Relaxed crystal structures

Ti4Be2C5 (P-3m1), relaxed in r2SCAN:
{"group": "P-3m1", "cell": {"a": 3.056, "c": 12.544}, "sites": [["C", "1a", 0, 0, 0], ["Ti", "2d", "1/3", "2/3", 0.0995], ["C", "2d", "2/3", "1/3", 0.1998], ["Ti", "2c", 0, 0, 0.2987], ["C", "2d", "1/3", "2/3", 0.403], ["Be", "2d", "2/3", "1/3", 0.4474]]}

Sc2Ti3B2C4 (P63/mmc), relaxed in r2SCAN:
{"group": "P6_3/mmc", "cell": {"a": 3.122, "c": 27.518}, "sites": [["Ti", "2a", 0, 0, 0], ["C", "4f", "1/3", "2/3", 0.0448], ["Ti", "4f", "2/3", "1/3", 0.0901], ["C", "4e", 0, 0, 0.1344], ["Sc", "4f", "1/3", "2/3", 0.1825], ["B", "2b", 0, 0, 0.25], ["B", "2d", "2/3", "1/3", 0.25]]}

Sc2Hf3B2C4 (P63/mmc), relaxed in r2SCAN:
{"group": "P6_3/mmc", "cell": {"a": 3.254, "c": 28.614}, "sites": [["Hf", "2a", 0, 0, 0], ["C", "4f", "1/3", "2/3", 0.0469], ["Hf", "4f", "2/3", "1/3", 0.0942], ["C", "4e", 0, 0, 0.1406], ["Sc", "4f", "1/3", "2/3", 0.1859], ["B", "2b", 0, 0, 0.25], ["B", "2d", "2/3", "1/3", 0.25]]}

Hf5Be2C4 (P63/mmc), relaxed in r2SCAN:
{"group": "P6_3/mmc", "cell": {"a": 3.322, "c": 28.916}, "sites": [["Hf", "2a", 0, 0, 0], ["Hf", "4f", "1/3", "2/3", 0.0907], ["Hf", "4f", "1/3", "2/3", 0.6815], ["Be", "2b", 0, 0, 0.25], ["Be", "2c", "1/3", "2/3", 0.25], ["C", "4e", 0, 0, 0.1391], ["C", "4f", "1/3", "2/3", 0.5463]]}

TiBeC (P63/mmc), relaxed in r2SCAN:
{"group": "P6_3/mmc", "cell": {"a": 3.048, "c": 6.435}, "sites": [["Ti", "2a", 0, 0, 0], ["Be", "2c", "1/3", "2/3", 0.25], ["C", "2d", "1/3", "2/3", 0.75]]}

HfBeC (P63/mmc), relaxed in r2SCAN:
{"group": "P6_3/mmc", "cell": {"a": 3.15, "c": 6.984}, "sites": [["Hf", "2a", 0, 0, 0], ["Be", "2c", "1/3", "2/3", 0.25], ["C", "2d", "1/3", "2/3", 0.75]]}

Ti9Be4C9 (R-3m), relaxed in r2SCAN:
{"group": "R-3m", "cell": {"a": 3.066, "c": 75.696}, "sites": [["C", "3a", 0, 0, 0], ["Ti", "6c", 0, 0, 0.317], ["C", "6c", 0, 0, 0.3663], ["Ti", "6c", 0, 0, 0.0488], ["C", "6c", 0, 0, 0.2673], ["Ti", "6c", 0, 0, 0.4141], ["C", "6c", 0, 0, 0.1031], ["Be", "6c", 0, 0, 0.2302], ["Ti", "6c", 0, 0, 0.4576], ["Be", "6c", 0, 0, 0.1454], ["C", "6c", 0, 0, 0.1877], ["Ti", "3b", 0, 0, 0.5]]}

Ti9Be4C9 (R-3m), relaxed in r2SCAN:
{"group": "R-3m", "cell": {"a": 3.083, "c": 74.887}, "sites": [["Ti", "3a", 0, 0, 0], ["C", "6c", 0, 0, 0.3502], ["Ti", "6c", 0, 0, 0.3016], ["C", "6c", 0, 0, 0.0541], ["Be", "6c", 0, 0, 0.3874], ["Ti", "6c", 0, 0, 0.2573], ["C", "6c", 0, 0, 0.4249], ["Ti", "6c", 0, 0, 0.1071], ["Be", "6c", 0, 0, 0.4624], ["C", "6c", 0, 0, 0.2042], ["Ti", "6c", 0, 0, 0.1511], ["C", "3b", 0, 0, 0.5]]}

Sc2Hf3B2C4 (R-3m), relaxed in r2SCAN:
{"group": "R-3m", "cell": {"a": 3.251, "c": 43.009}, "sites": [["Hf", "3a", 0, 0, 0], ["C", "6c", 0, 0, 0.3645], ["Hf", "6c", 0, 0, 0.2706], ["C", "6c", 0, 0, 0.0935], ["Sc", "6c", 0, 0, 0.4572], ["B", "6c", 0, 0, 0.1668]]}

Sc2Hf3B2C4 (Cmcm), relaxed in r2SCAN:
{"group": "Cmcm", "cell": {"a": 3.341, "b": 49.455, "c": 3.276}, "sites": [["B", "4c", 0, 0.4899, 0.25], ["Hf", "4c", 0, 0.0267, 0.25], ["Hf", "4c", 0, 0.426, 0.25], ["C", "4c", 0, 0.0718, 0.25], ["Hf", "4c", 0, 0.1193, 0.25], ["C", "4c", 0, 0.3812, 0.25], ["Sc", "4c", 0, 0.3364, 0.25], ["C", "4c", 0, 0.1662, 0.25], ["B", "4c", 0, 0.1959, 0.25], ["C", "4c", 0, 0.2259, 0.25], ["Sc", "4c", 0, 0.2711, 0.25]]}
